Relaxed structures from a DFT study of interstitial H in amorphous In-Ga-Zn oxide (In:Ga:Zn = 1:3:6)

They can include metastable forms and reference structures, such as a clean host or a free molecule. Learned potentials proposed many of the starting structures, and made any amorphous part.

A periodic cell (Ga21HIn7O84Zn42, charge +1), relaxed in r2SCAN:
155
Lattice="12.3624 0 0 0 12.3624 0 0 0 12.3624" pbc="T T T"
Zn 10.53 8.278 0.103
Zn 11.241 3.114 0.201
O 4.29 10.83 0.179
Ga 6.57 3.807 0.419
In 2.884 8.142 0.505
Zn 10.629 12.217 0.733
O 7.375 2.188 0.832
O 8.709 8.36 0.798
Ga 5.608 9.61 0.751
O 7.33 5.421 0.92
Ga 1.163 0.87 0.968
Zn 8.54 10.295 1.083
O 2.429 3.622 1.226
Zn 3.481 5.255 1.248
O 0.034 11.777 1.204
O 6.758 10.961 1.289
O 9.882 3.604 1.421
Zn 9.949 5.528 1.36
Zn 6.595 0.473 1.472
O 12.031 5.479 1.458
O 2.86 0.718 1.594
O 5.127 4.121 1.617
O 0.093 2.185 1.742
O 11.66 8.673 1.727
O 2.081 9.904 1.683
Ga 3.332 11.306 1.689
O 4.517 8.555 1.782
O 9.184 0.387 1.94
Ga 0.403 7.124 1.86
Ga 8.867 2.263 1.999
Zn 3.912 2.425 2.13
O 2.332 6.639 2.052
Ga 0.308 10.178 2.06
Zn 0.831 4.165 2.225
Ga 6.188 5.5 2.542
Zn 8.489 7.914 2.673
O 5.557 1.33 2.913
O 6.747 7.185 3.071
O 9.569 6.326 3.158
O 8.824 9.835 3.209
O 4.245 11.13 3.261
O 7.235 4.332 3.542
Ga 12.356 1.979 3.615
Zn 4.149 9.214 3.6
O 8.545 2.069 3.833
O 0.352 7.116 3.8
O 12.237 10.348 3.88
In 9.115 0.001 3.994
Zn 6.638 2.571 4.045
O 3.542 2.936 4.05
O 0.251 3.749 4.044
O 4.842 5.762 4.001
Zn 2.384 6.67 3.977
O 1.254 0.729 4.146
Ga 5.196 12.357 4.226
Zn 10.408 9.521 4.346
Ga 8.436 5.42 4.383
O 10.947 1.26 4.521
Zn 11.088 6.37 4.579
Zn 7.411 9.975 4.556
O 7.01 11.941 4.641
O 2.704 8.467 4.734
Zn 0.723 8.828 4.712
Ga 5.921 7.205 4.839
O 5.718 9.131 4.758
Ga 2.698 1.52 4.969
Ga 3.99 4.452 4.978
Zn 12.062 11.966 5.095
Zn 9.746 2.713 5.3
O 9.84 4.681 5.341
O 2.495 5.413 5.396
O 10.079 11.183 5.373
O 10.407 8.01 5.545
O 4.107 0.546 5.623
O 7.499 6.463 5.574
O 6.686 2.224 5.931
In 0.854 4.325 5.972
O 1.786 2.473 6.298
O 4.935 7.444 6.435
Zn 7.189 0.434 6.493
O 7.79 9.438 6.493
O 12.002 5.86 6.607
Zn 8.595 7.696 6.558
Ga 2.767 8.423 6.607
O 0.782 8.977 6.694
O 4.516 4.177 6.828
In 5.641 9.462 7.017
O 0.05 12.057 7.024
Zn 9.3 10.544 7.123
O 9.763 2.459 7.207
Zn 10.19 5.169 7.197
O 3.541 9.946 7.246
Ga 6.107 3.234 7.298
In 11.416 7.832 7.507
O 5.964 11.565 7.473
Zn 4.312 6.116 7.616
Zn 1.09 1.183 7.702
O 8.655 12.312 7.67
Zn 3.043 3.146 7.784
Zn 4.423 0.326 7.882
Zn 10.499 0.752 7.921
O 2.684 7.137 7.896
Ga 0.281 10.438 7.855
O 9.593 6.886 8.01
O 7.443 4.272 8.057
O 10.877 9.822 8.151
O 1.417 4.276 8.33
Zn 1.187 6.171 8.437
O 2.826 1.384 8.497
O 5.511 2.07 8.576
Ga 8.914 3.236 8.632
O 12.039 1.844 8.843
Zn 7.255 11.482 8.922
O 10.247 4.48 9.09
O 5.482 8.975 9.105
Zn 12.065 3.702 9.318
Zn 6.963 5.482 9.44
O 5.043 5.939 9.404
O 12.208 7.058 9.421
In 3.356 9.963 9.35
O 1.231 10.168 9.367
O 8.437 10.026 9.483
H 2.377 4.164 9.678
O 10.583 12.114 9.708
O 4.072 11.816 9.757
Zn 9.832 6.353 9.959
Zn 7.215 8.699 10.014
O 8.173 2.366 10.057
Ga 10.166 10.32 10.082
Ga 6.225 2.026 10.28
O 7.894 6.835 10.331
Zn 3.137 1.104 10.416
O 3.004 3.805 10.373
Zn 12.06 0.867 10.509
Zn 4.751 7.664 10.503
Zn 0.668 8.586 10.517
O 6.911 0.159 10.568
Ga 4.458 4.87 10.793
O 3.022 8.543 10.822
In 8.963 0.614 10.909
O 6.082 3.942 10.984
O 11.242 9.234 11.007
O 0.057 4.017 11.268
O 4.787 1.597 11.447
Zn 5.183 12.007 11.357
O 1.397 1.264 11.495
Zn 12.238 5.916 11.693
Zn 1.762 3.252 11.822
O 6.167 8.469 11.773
O 10.69 1.415 11.857
O 10.322 6.345 11.882
O 4.079 6.162 12.014
O 9.435 11.165 11.959
Zn 7.533 7.058 12.268
O 0.925 7.461 12.273

A periodic cell (Ga21HIn7O84Zn42, charge +1), relaxed in HSE06:
155
Lattice="12.3624 0 0 0 12.3624 0 0 0 12.3624" pbc="T T T"
Zn 10.549 8.268 0.094
Zn 11.239 3.095 0.208
O 4.294 10.844 0.183
Ga 6.56 3.812 0.42
In 2.868 8.157 0.508
O 8.724 8.344 0.787
Ga 5.593 9.614 0.752
Zn 10.598 12.242 0.751
O 7.371 2.207 0.856
O 7.332 5.415 0.91
Ga 1.161 0.852 0.96
Zn 8.52 10.266 1.065
O 2.439 3.627 1.226
Zn 3.483 5.265 1.25
O 0.009 11.782 1.2
Zn 9.97 5.519 1.34
O 6.754 10.953 1.281
O 9.898 3.598 1.443
Zn 6.642 0.467 1.512
O 12.051 5.481 1.455
O 2.849 0.705 1.601
O 5.13 4.14 1.627
O 0.107 2.175 1.736
O 11.679 8.668 1.717
O 2.066 9.921 1.668
Ga 3.336 11.3 1.693
O 4.486 8.581 1.779
Ga 0.417 7.125 1.856
O 9.146 0.405 1.958
Ga 8.849 2.291 2.025
Ga 0.297 10.186 2.046
Zn 3.909 2.424 2.139
O 2.34 6.654 2.062
Zn 0.838 4.157 2.22
Ga 6.214 5.486 2.551
Zn 8.484 7.896 2.663
O 5.565 1.326 2.922
O 6.737 7.181 3.048
O 9.603 6.325 3.129
O 8.801 9.807 3.219
O 4.248 11.127 3.263
O 7.292 4.306 3.499
Ga 0.006 1.968 3.604
Zn 4.162 9.212 3.619
O 0.363 7.122 3.793
O 8.556 2.067 3.86
O 12.221 10.355 3.864
In 9.1 0.012 3.998
O 0.267 3.731 4.033
Zn 2.382 6.696 3.992
Zn 6.647 2.57 4.059
O 3.555 2.922 4.064
O 4.909 5.727 4.051
O 1.257 0.73 4.159
Ga 5.188 12.359 4.226
Ga 8.511 5.373 4.334
Zn 10.385 9.536 4.344
O 10.954 1.256 4.498
Zn 11.099 6.392 4.575
Zn 7.386 9.973 4.571
O 7.004 11.94 4.636
Zn 0.705 8.838 4.683
O 2.698 8.481 4.769
O 5.712 9.088 4.774
Ga 5.998 7.17 4.856
Ga 2.695 1.523 4.98
Ga 4.003 4.438 4.988
Zn 12.054 11.97 5.093
Zn 9.786 2.701 5.312
O 9.909 4.667 5.319
O 2.5 5.391 5.358
O 10.062 11.2 5.359
O 7.617 6.446 5.497
O 4.093 0.533 5.618
O 10.448 8.026 5.55
O 6.652 2.216 5.936
In 0.859 4.33 5.938
O 1.769 2.486 6.292
Zn 7.16 0.422 6.499
O 5.238 7.366 6.543
Zn 8.609 7.691 6.542
O 7.797 9.427 6.497
O 12.038 5.859 6.62
Ga 2.623 8.531 6.635
O 0.737 9.039 6.68
O 4.501 4.167 6.838
In 5.646 9.412 7.042
O 0.026 12.076 7.027
Zn 9.286 10.555 7.114
O 9.747 2.464 7.218
Zn 10.217 5.175 7.187
Ga 6.089 3.227 7.304
O 3.558 9.937 7.27
In 11.4 7.852 7.52
O 5.956 11.529 7.47
Zn 4.313 6.142 7.597
Zn 1.07 1.206 7.702
O 8.641 12.314 7.669
Zn 3.02 3.152 7.787
O 2.681 7.144 7.794
Zn 4.417 0.306 7.875
Zn 10.481 0.76 7.933
Ga 0.239 10.474 7.881
O 9.603 6.881 8
O 7.423 4.264 8.06
O 10.856 9.833 8.155
O 1.416 4.277 8.349
Zn 1.192 6.171 8.37
O 2.818 1.381 8.478
O 5.52 2.05 8.574
Ga 8.899 3.245 8.636
O 12.027 1.846 8.857
Zn 7.247 11.481 8.921
O 10.239 4.479 9.08
O 5.46 8.993 9.142
Zn 12.063 3.706 9.327
O 1.241 10.174 9.345
Zn 6.92 5.507 9.406
O 5.006 5.938 9.412
O 12.25 7.103 9.363
In 3.365 9.97 9.37
O 8.421 10.03 9.511
H 2.367 4.161 9.686
O 10.563 12.116 9.716
O 4.06 11.818 9.752
Zn 9.799 6.333 9.954
Zn 7.196 8.704 10.034
O 8.171 2.364 10.058
Ga 10.142 10.329 10.103
Ga 6.222 2.023 10.278
O 7.876 6.83 10.319
Zn 3.135 1.112 10.396
O 2.993 3.805 10.378
Zn 12.045 0.871 10.518
Zn 4.735 7.66 10.524
Zn 0.662 8.593 10.504
O 6.916 0.165 10.569
Ga 4.446 4.864 10.797
O 3.013 8.561 10.835
In 8.954 0.614 10.906
O 6.062 3.935 10.993
O 11.238 9.247 11.002
O 0.056 4.007 11.279
Zn 5.175 12.016 11.346
O 4.78 1.598 11.431
O 1.393 1.256 11.497
Zn 12.25 5.901 11.715
Zn 1.763 3.241 11.826
O 6.16 8.463 11.793
O 10.669 1.413 11.855
O 10.338 6.339 11.861
O 4.062 6.158 12.008
O 9.426 11.178 11.969
Zn 7.528 7.053 12.264
O 0.93 7.457 12.272

A periodic cell (Ga21HIn7O84Zn42, charge +1), relaxed in r2SCAN:
155
Lattice="12.3624 0 0 0 12.3624 0 0 0 12.3624" pbc="T T T"
Zn 10.477 8.324 0.093
O 4.191 10.761 0.087
Zn 11.27 3.1 0.2
Ga 6.657 3.888 0.44
In 2.878 8.109 0.49
Ga 5.58 9.624 0.715
Zn 10.695 12.172 0.685
O 7.415 2.255 0.84
O 8.662 8.453 0.794
Ga 1.159 0.908 0.859
O 7.425 5.484 0.955
Zn 8.431 10.408 1.036
Zn 6.18 0.707 1.083
O 6.643 11.115 1.101
O 0.104 11.763 1.142
O 2.476 3.586 1.169
Zn 3.502 5.259 1.213
O 9.92 3.575 1.442
Zn 9.908 5.504 1.368
O 12.012 5.498 1.46
O 5.174 4.215 1.609
Ga 3.3 11.233 1.625
O 2.743 0.635 1.736
O 0.131 2.196 1.726
O 11.591 8.709 1.733
O 2.061 9.827 1.715
Ga 0.369 7.158 1.842
O 4.524 8.54 1.758
O 9.327 0.394 1.908
Ga 8.886 2.223 1.994
O 2.328 6.591 2.038
Ga 0.292 10.178 2.041
Zn 3.929 2.548 2.186
Zn 0.887 4.213 2.159
Ga 6.211 5.538 2.582
Zn 8.501 7.936 2.647
O 5.489 1.383 2.853
O 6.766 7.224 3.093
H 1.975 0.634 3.17
O 9.572 6.343 3.184
O 8.766 9.915 3.179
O 4.246 11.104 3.189
O 7.248 4.326 3.538
Ga 0.014 2.074 3.596
Zn 4.15 9.195 3.579
O 8.534 1.997 3.834
O 0.364 7.216 3.757
O 12.246 10.409 3.87
In 9.017 12.275 3.888
O 1.501 0.901 4.011
O 0.355 3.814 4.006
Zn 2.351 6.677 3.958
Zn 6.629 2.569 4.054
O 3.653 3.054 4.125
O 4.88 5.804 4.056
Ga 5.188 12.357 4.124
Zn 10.399 9.521 4.26
Ga 8.436 5.413 4.408
O 11.057 1.268 4.523
Zn 11.105 6.441 4.555
Zn 7.385 9.96 4.572
O 6.968 11.936 4.612
O 2.726 8.468 4.734
Zn 0.778 8.904 4.712
O 5.691 9.141 4.775
Ga 5.928 7.231 4.87
Ga 2.863 1.693 5.117
Ga 4.023 4.56 5.106
Zn 11.872 11.928 5.147
Zn 9.711 2.633 5.314
O 10.011 11.178 5.317
O 9.756 4.579 5.36
O 2.499 5.503 5.443
O 10.38 8.077 5.516
O 4.163 0.529 5.582
O 7.496 6.473 5.596
O 6.642 2.239 5.959
In 0.867 4.371 6
O 1.709 2.466 6.282
O 11.896 5.903 6.406
Zn 7.186 0.443 6.459
O 4.895 7.466 6.458
O 7.768 9.436 6.492
Zn 8.613 7.708 6.558
Ga 2.851 8.365 6.607
O 0.819 8.948 6.69
O 4.487 4.186 6.939
In 5.629 9.496 7.037
O 0.096 12.033 6.983
Zn 9.317 10.509 7.091
O 9.769 2.423 7.224
Zn 10.167 5.161 7.16
O 3.528 9.943 7.256
Ga 6.058 3.205 7.373
In 11.466 7.791 7.461
O 5.978 11.582 7.473
O 8.684 12.29 7.605
Zn 1.125 1.181 7.671
Zn 4.366 6.116 7.675
Ga 0.32 10.415 7.828
Zn 4.46 0.353 7.898
Zn 10.517 0.745 7.928
O 9.623 6.895 7.992
O 2.741 7.154 7.981
O 7.433 4.234 8.096
O 10.906 9.799 8.106
O 1.232 4.337 8.199
Zn 2.906 3.295 8.265
O 2.864 1.375 8.457
Ga 8.923 3.226 8.634
Zn 1.301 6.184 8.614
O 5.564 2.032 8.7
O 12.074 1.833 8.824
Zn 7.331 11.477 8.867
O 10.242 4.492 9.066
O 5.456 8.988 9.121
Zn 12.042 3.699 9.311
O 5.088 5.907 9.442
O 12.222 7.064 9.42
In 3.345 9.981 9.361
O 8.463 9.983 9.439
O 1.228 10.206 9.374
Zn 6.997 5.446 9.491
O 10.634 12.077 9.671
O 4.089 11.846 9.768
Zn 9.845 6.373 9.943
Zn 7.197 8.699 9.997
Ga 10.2 10.278 10.006
O 8.262 2.353 10.105
O 3.22 3.507 10.302
O 7.909 6.849 10.323
Zn 3.278 1.19 10.426
Ga 6.347 1.989 10.378
O 7.008 0.103 10.52
Zn 12.146 0.833 10.459
Zn 4.713 7.617 10.492
Zn 0.682 8.6 10.518
Ga 4.457 4.754 10.762
O 2.977 8.523 10.802
In 9.054 0.583 10.894
O 6.149 3.914 11.016
O 11.249 9.218 10.989
O 0.077 4.035 11.263
Zn 5.302 11.815 11.258
O 1.486 1.281 11.441
O 5.066 1.42 11.733
Zn 1.847 3.339 11.664
Zn 12.201 5.926 11.71
O 10.804 1.388 11.818
O 6.136 8.461 11.752
O 4.005 6.099 11.924
O 10.293 6.374 11.891
O 9.468 11.148 11.938
Zn 7.55 7.102 12.254
O 0.897 7.479 12.299

A periodic cell (Ga21HIn7O84Zn42, charge +1), relaxed in HSE06:
155
Lattice="12.3624 0 0 0 12.3624 0 0 0 12.3624" pbc="T T T"
Zn 10.483 8.324 0.09
O 4.188 10.771 0.085
Zn 11.265 3.083 0.201
Ga 6.652 3.893 0.449
In 2.864 8.126 0.488
Ga 5.566 9.628 0.701
Zn 10.68 12.188 0.695
O 8.668 8.447 0.796
Ga 1.154 0.896 0.863
O 7.413 2.273 0.865
O 7.415 5.486 0.957
Zn 8.412 10.394 1.02
Zn 6.183 0.716 1.086
O 6.633 11.113 1.081
O 0.09 11.763 1.139
O 2.48 3.598 1.177
Zn 3.499 5.274 1.21
O 9.924 3.573 1.446
Zn 9.924 5.5 1.378
O 12.024 5.509 1.468
O 5.174 4.231 1.617
Ga 3.3 11.229 1.623
O 2.731 0.62 1.738
O 0.138 2.193 1.727
O 4.506 8.557 1.743
O 11.608 8.712 1.721
O 2.054 9.835 1.706
Ga 0.38 7.168 1.84
O 9.328 0.414 1.929
Ga 8.882 2.237 2.013
O 2.327 6.61 2.036
Ga 0.291 10.185 2.037
Zn 3.941 2.578 2.204
Zn 0.887 4.213 2.164
Ga 6.222 5.532 2.594
Zn 8.488 7.932 2.647
O 5.489 1.387 2.857
O 6.756 7.222 3.093
H 1.99 0.652 3.155
O 9.575 6.346 3.189
O 8.755 9.905 3.188
O 4.256 11.104 3.176
O 7.264 4.324 3.539
Ga 0.03 2.076 3.596
Zn 4.163 9.2 3.579
O 0.367 7.233 3.752
O 8.54 1.995 3.85
O 12.246 10.41 3.864
In 8.993 12.278 3.882
O 1.518 0.915 3.995
O 0.366 3.812 4.008
Zn 2.342 6.691 3.961
Zn 6.638 2.569 4.07
O 3.669 3.054 4.144
O 4.903 5.792 4.079
Ga 5.181 12.361 4.115
Zn 10.396 9.537 4.255
Ga 8.451 5.408 4.407
O 11.077 1.286 4.528
Zn 11.114 6.458 4.558
Zn 7.376 9.966 4.586
O 6.962 11.941 4.604
O 2.736 8.47 4.743
Zn 0.792 8.918 4.711
O 5.691 9.13 4.783
Ga 5.941 7.224 4.878
Ga 2.865 1.696 5.116
Ga 4.028 4.562 5.118
Zn 11.866 11.938 5.143
Zn 9.736 2.635 5.323
O 10.002 11.199 5.295
O 9.764 4.579 5.364
O 2.497 5.491 5.422
O 10.393 8.093 5.516
O 4.153 0.52 5.566
O 7.516 6.475 5.583
O 6.618 2.234 5.971
In 0.876 4.372 5.992
O 1.705 2.469 6.27
O 11.91 5.901 6.404
Zn 7.163 0.434 6.46
O 4.927 7.465 6.469
O 7.765 9.432 6.498
Zn 8.621 7.709 6.551
Ga 2.844 8.368 6.611
O 0.822 8.944 6.688
O 4.487 4.189 6.948
In 5.627 9.483 7.044
O 0.124 12.014 6.968
Zn 9.318 10.514 7.069
O 9.752 2.424 7.237
Zn 10.18 5.169 7.161
O 3.534 9.927 7.274
Ga 6.05 3.201 7.383
In 11.464 7.797 7.45
O 5.969 11.565 7.472
O 8.677 12.284 7.592
Zn 1.114 1.186 7.655
Zn 4.381 6.125 7.681
Ga 0.33 10.408 7.821
Zn 4.455 0.342 7.906
Zn 10.495 0.753 7.942
O 9.636 6.902 7.984
O 2.741 7.136 7.953
O 7.422 4.222 8.112
O 10.911 9.806 8.092
O 1.222 4.328 8.189
Zn 2.898 3.292 8.275
O 2.855 1.373 8.45
Ga 8.915 3.227 8.644
Zn 1.295 6.178 8.584
O 5.562 2.029 8.708
O 12.07 1.823 8.825
Zn 7.335 11.469 8.856
O 10.235 4.488 9.064
O 5.459 8.984 9.121
Zn 12.038 3.691 9.313
O 12.229 7.083 9.379
In 3.345 9.972 9.367
O 8.461 9.979 9.444
O 1.234 10.192 9.364
Zn 6.982 5.428 9.515
O 5.084 5.9 9.452
O 10.614 12.075 9.672
O 4.071 11.836 9.767
Zn 9.844 6.37 9.939
Zn 7.199 8.686 9.992
Ga 10.199 10.273 9.977
O 8.264 2.34 10.11
O 3.217 3.504 10.309
O 7.911 6.838 10.323
Zn 3.26 1.18 10.414
Ga 6.352 1.98 10.378
O 7.014 0.099 10.507
Zn 12.135 0.833 10.461
Zn 4.718 7.613 10.506
Zn 0.658 8.598 10.505
Ga 4.454 4.747 10.764
O 2.997 8.533 10.814
In 9.048 0.568 10.894
O 6.142 3.909 11.027
O 11.229 9.22 10.975
Zn 5.299 11.818 11.244
O 0.078 4.029 11.269
O 1.482 1.276 11.45
O 5.087 1.41 11.734
Zn 1.847 3.329 11.675
Zn 12.201 5.913 11.739
O 10.79 1.383 11.81
O 6.142 8.461 11.755
O 3.995 6.089 11.916
O 10.3 6.374 11.892
O 9.46 11.161 11.952
Zn 7.557 7.101 12.254
O 0.902 7.48 12.29

A periodic cell (Ga21HIn7O84Zn42, charge -1), relaxed in r2SCAN:
155
Lattice="12.3624 0 0 0 12.3624 0 0 0 12.3624" pbc="T T T"
O 4.146 10.693 0.042
Zn 10.46 8.423 0.056
Zn 11.273 3.156 0.213
O 9.479 11.406 0.154
Ga 6.665 3.747 0.471
In 2.905 8.097 0.459
Ga 5.55 9.567 0.647
O 8.656 8.375 0.819
O 7.346 5.42 0.949
Zn 10.759 0.169 0.989
Ga 1.255 0.956 0.977
O 2.501 3.6 1.046
O 6.615 10.999 1.019
O 0.182 11.805 1.049
O 7.663 2.291 1.071
Zn 3.526 5.228 1.225
Zn 8.399 10.303 1.238
Zn 6.489 0.654 1.31
O 12.105 5.557 1.407
Zn 10.041 5.663 1.375
O 2.97 0.689 1.486
O 10.008 3.783 1.494
O 0.202 2.317 1.594
O 5.173 4.108 1.633
Ga 3.322 11.249 1.607
O 4.543 8.482 1.731
O 11.627 8.755 1.651
O 2.086 9.828 1.711
Ga 0.416 7.218 1.804
O 2.353 6.608 2.023
Ga 0.315 10.242 1.979
Zn 3.953 2.428 2.084
Zn 0.926 4.167 2.121
H 8.103 12.344 2.196
Ga 9.054 2.517 2.304
O 10.431 1.148 2.618
Ga 6.2 5.432 2.587
Zn 8.432 7.846 2.686
O 5.543 1.364 2.936
O 6.697 7.13 3.11
O 4.294 11.06 3.144
O 9.589 6.333 3.247
O 8.731 9.745 3.238
Ga 12.047 2.031 3.51
O 7.32 4.28 3.53
Zn 4.177 9.158 3.537
O 0.367 7.284 3.718
O 12.269 10.403 3.81
In 8.896 12.333 3.788
O 1.135 0.819 3.861
O 0.171 3.824 3.867
Zn 2.296 6.617 3.95
O 8.516 2.05 4.049
O 3.464 2.955 3.977
Zn 6.601 2.563 4.129
O 4.894 5.626 4.127
Zn 10.462 9.599 4.2
Ga 5.108 12.354 4.164
Ga 8.438 5.391 4.46
Zn 11.126 6.526 4.544
Zn 7.345 9.954 4.578
O 2.776 8.4 4.711
Zn 0.878 8.978 4.652
O 6.868 11.888 4.71
Ga 2.553 1.525 4.831
O 5.684 9.06 4.793
Ga 5.877 7.131 4.887
Zn 12.037 12.127 5.01
Ga 3.882 4.373 5.064
O 10.09 11.341 5.132
O 11.32 1.657 5.205
O 2.389 5.383 5.375
O 3.935 0.489 5.484
O 9.659 4.554 5.498
O 10.378 8.17 5.512
Zn 9.704 2.614 5.553
O 7.493 6.488 5.614
In 0.697 4.235 5.854
O 6.488 2.198 6.024
O 1.803 2.494 6.224
O 11.85 5.894 6.351
Zn 7.133 0.428 6.484
O 4.862 7.404 6.481
Zn 8.618 7.739 6.543
O 7.79 9.473 6.501
Ga 2.896 8.246 6.589
O 0.875 8.864 6.64
Zn 9.421 10.568 6.829
O 0.384 11.897 6.799
O 4.396 4.116 6.932
In 5.629 9.481 7.012
Zn 10.125 5.194 7.227
O 3.52 9.848 7.259
O 9.493 2.412 7.447
Ga 5.971 3.179 7.447
In 11.494 7.796 7.391
Zn 0.969 1.224 7.465
O 5.9 11.576 7.505
O 8.657 12.19 7.549
Zn 4.325 6.001 7.659
Ga 0.493 10.377 7.726
Zn 4.402 0.383 7.894
O 2.692 7.02 7.939
O 9.639 6.97 8.004
O 10.976 9.872 7.972
Zn 10.311 0.799 8.075
O 1.043 4.228 8.095
Zn 2.785 3.221 8.182
O 7.31 4.235 8.194
O 2.718 1.274 8.388
Zn 1.213 6.057 8.509
O 11.99 1.727 8.798
O 5.498 1.997 8.777
Ga 8.791 3.29 8.842
Zn 7.334 11.4 8.845
O 10.173 4.53 9.128
O 5.5 8.985 9.097
Zn 11.948 3.62 9.297
O 12.237 7.1 9.341
O 1.279 10.198 9.348
O 5.054 5.904 9.44
In 3.422 9.939 9.358
Zn 6.933 5.424 9.623
O 8.472 9.967 9.555
Ga 10.273 10.215 9.736
O 4.055 11.846 9.836
O 10.47 12.065 9.78
Zn 9.872 6.43 9.954
Zn 7.215 8.659 10.027
Zn 2.672 0.712 10.216
O 3.102 3.65 10.159
O 8.203 2.336 10.287
Ga 6.324 1.946 10.439
O 7.932 6.817 10.352
O 6.969 0.019 10.474
Zn 11.977 0.837 10.527
Zn 4.725 7.574 10.474
Zn 0.678 8.598 10.479
Ga 4.393 4.751 10.76
O 3.012 8.486 10.762
O 11.223 9.278 10.917
In 8.937 0.482 11.118
O 6.088 3.918 11.052
O 0.052 4.046 11.198
O 1.355 1.267 11.44
Zn 5.236 11.957 11.41
Zn 1.837 3.312 11.578
Zn 12.255 5.925 11.699
O 6.127 8.374 11.725
O 10.684 1.487 11.835
O 4.01 6.1 11.947
O 10.361 6.459 11.876
O 5.455 1.457 12.058
O 0.929 7.519 12.235
Zn 7.527 7.031 12.287

A periodic cell (Ga21HIn7O84Zn42, charge -1), relaxed in HSE06:
155
Lattice="12.3624 0 0 0 12.3624 0 0 0 12.3624" pbc="T T T"
O 4.157 10.713 0.042
Zn 10.467 8.42 0.059
Zn 11.269 3.141 0.208
O 9.457 11.422 0.159
Ga 6.66 3.755 0.481
In 2.897 8.117 0.459
Ga 5.548 9.58 0.64
O 8.663 8.376 0.823
Zn 10.75 0.171 0.987
Ga 1.246 0.949 0.98
O 7.333 5.424 0.952
O 6.612 11.006 1.031
O 7.649 2.297 1.082
O 2.493 3.611 1.059
O 0.17 11.807 1.063
Zn 3.516 5.238 1.216
Zn 6.469 0.661 1.304
Zn 8.396 10.306 1.256
O 12.11 5.563 1.417
Zn 10.053 5.657 1.383
O 2.957 0.689 1.49
O 9.994 3.78 1.471
O 0.2 2.312 1.595
O 5.169 4.12 1.637
O 11.651 8.753 1.641
Ga 3.329 11.256 1.602
O 4.531 8.507 1.717
O 2.086 9.846 1.693
Ga 0.428 7.22 1.802
O 2.353 6.628 2.018
Ga 0.32 10.243 1.982
Zn 3.939 2.44 2.1
Zn 0.909 4.156 2.131
H 8.143 12.311 2.213
Ga 9.053 2.515 2.293
O 10.427 1.164 2.609
Ga 6.2 5.429 2.595
Zn 8.419 7.837 2.685
O 5.539 1.369 2.936
O 6.681 7.128 3.106
O 4.294 11.069 3.138
O 9.587 6.33 3.25
O 8.723 9.72 3.247
Ga 12.043 2.022 3.516
O 7.317 4.286 3.539
Zn 4.187 9.171 3.537
O 0.369 7.285 3.715
O 12.269 10.392 3.808
In 8.91 12.36 3.803
O 1.131 0.823 3.869
O 0.164 3.808 3.882
Zn 2.297 6.633 3.948
O 8.524 2.062 4.043
O 3.465 2.956 3.995
Zn 6.609 2.56 4.131
O 4.901 5.622 4.142
Zn 10.452 9.6 4.196
Ga 5.104 12.36 4.157
Ga 8.441 5.39 4.459
Zn 11.13 6.529 4.548
Zn 7.339 9.971 4.583
O 2.781 8.405 4.714
Zn 0.878 8.971 4.66
O 6.867 11.901 4.7
Ga 2.547 1.529 4.837
O 5.686 9.058 4.797
Ga 5.884 7.132 4.887
Zn 12.045 12.116 5.015
Ga 3.886 4.377 5.072
O 10.08 11.336 5.122
O 11.293 1.626 5.187
O 2.388 5.376 5.354
O 3.926 0.487 5.465
O 9.661 4.565 5.501
O 10.389 8.171 5.515
Zn 9.713 2.628 5.556
O 7.502 6.495 5.601
In 0.713 4.243 5.851
O 6.484 2.199 6.028
O 1.783 2.492 6.222
O 11.863 5.891 6.356
Zn 7.114 0.419 6.482
O 4.878 7.409 6.48
Zn 8.624 7.742 6.536
O 7.784 9.47 6.503
Ga 2.908 8.246 6.584
O 0.874 8.86 6.643
Zn 9.415 10.57 6.823
O 0.397 11.886 6.803
O 4.4 4.119 6.935
In 5.632 9.474 7.014
Zn 10.135 5.204 7.229
O 3.53 9.835 7.267
O 9.496 2.416 7.45
Ga 5.97 3.177 7.448
In 11.49 7.801 7.386
Zn 0.971 1.217 7.47
O 5.897 11.563 7.506
O 8.655 12.193 7.538
Zn 4.344 6.011 7.662
Ga 0.497 10.367 7.725
Zn 4.409 0.378 7.924
O 2.7 7.01 7.913
O 9.646 6.976 7.999
O 10.979 9.874 7.969
Zn 10.305 0.801 8.075
O 1.043 4.23 8.091
Zn 2.78 3.225 8.197
O 7.308 4.224 8.204
O 2.719 1.281 8.393
Zn 1.213 6.065 8.483
O 11.99 1.723 8.803
O 5.506 1.997 8.78
Ga 8.792 3.287 8.84
Zn 7.345 11.396 8.835
O 10.169 4.526 9.125
O 5.502 8.977 9.09
Zn 11.951 3.62 9.297
O 12.244 7.115 9.311
O 1.289 10.184 9.341
O 5.054 5.9 9.447
In 3.425 9.922 9.355
O 8.473 9.957 9.542
Zn 6.923 5.407 9.639
Ga 10.267 10.214 9.725
O 4.039 11.828 9.831
O 10.456 12.061 9.777
Zn 9.86 6.421 9.954
Zn 7.215 8.65 10.02
Zn 2.669 0.709 10.214
O 3.104 3.648 10.175
O 8.21 2.329 10.283
Ga 6.338 1.946 10.437
O 7.927 6.807 10.353
O 6.983 0.02 10.462
Zn 11.969 0.835 10.527
Zn 4.735 7.57 10.494
Zn 0.656 8.599 10.474
Ga 4.395 4.748 10.762
O 3.039 8.5 10.778
O 11.209 9.286 10.912
In 8.938 0.474 11.112
O 6.088 3.916 11.062
O 0.055 4.043 11.201
O 1.353 1.256 11.445
Zn 5.242 11.957 11.383
Zn 1.836 3.304 11.59
Zn 12.253 5.919 11.717
O 6.136 8.387 11.729
O 10.675 1.478 11.827
O 4.011 6.094 11.942
O 10.366 6.459 11.875
O 5.461 1.449 12.037
O 0.939 7.517 12.226
Zn 7.534 7.038 12.289
